Relaxed crystal structures

Sr2NiIrO6 (R-3), relaxed in r2SCAN+U:
{"group": "R-3", "cell": {"a": 5.596, "c": 13.466}, "sites": [["Sr", "6c", 0, 0, 0.2498], ["Ni", "3a", 0, 0, 0], ["Ir", "3b", 0, 0, 0.5], ["O", "18f", 0.5416, 0.9886, 0.2484]]}

La2NiCoO6 (R-3), relaxed in r2SCAN+U:
{"group": "R-3", "cell": {"a": 5.494, "c": 13.143}, "sites": [["La", "6c", 0, 0, 0.2503], ["Ni", "3a", 0, 0, 0], ["Co", "3b", 0, 0, 0.5], ["O", "18f", 0.5512, 0.9886, 0.2488]]}

La2NiFeO6 (R-3), relaxed in r2SCAN+U:
{"group": "R-3", "cell": {"a": 5.543, "c": 13.283}, "sites": [["La", "6c", 0, 0, 0.2496], ["Ni", "3a", 0, 0, 0], ["Fe", "3b", 0, 0, 0.5], ["O", "18f", 0.5596, 0.9961, 0.2496]]}

Ac2NiCoO6 (I4/m), relaxed in r2SCAN+U:
{"group": "I4/m", "cell": {"a": 5.601, "c": 7.796}, "sites": [["Ni", "2a", 0, 0, 0], ["Co", "2b", 0, 0, 0.5], ["Ac", "4d", 0, 0.5, 0.25], ["O", "4e", 0, 0, 0.2617], ["O", "8h", 0.2227, 0.2723, 0]]}

Ac2NiCoO6 (R-3), relaxed in r2SCAN:
{"group": "R-3", "cell": {"a": 5.527, "c": 13.47}, "sites": [["Ac", "6c", 0, 0, 0.2502], ["Ni", "3a", 0, 0, 0], ["Co", "3b", 0, 0, 0.5], ["O", "18f", 0.5165, 0.9906, 0.2485]]}
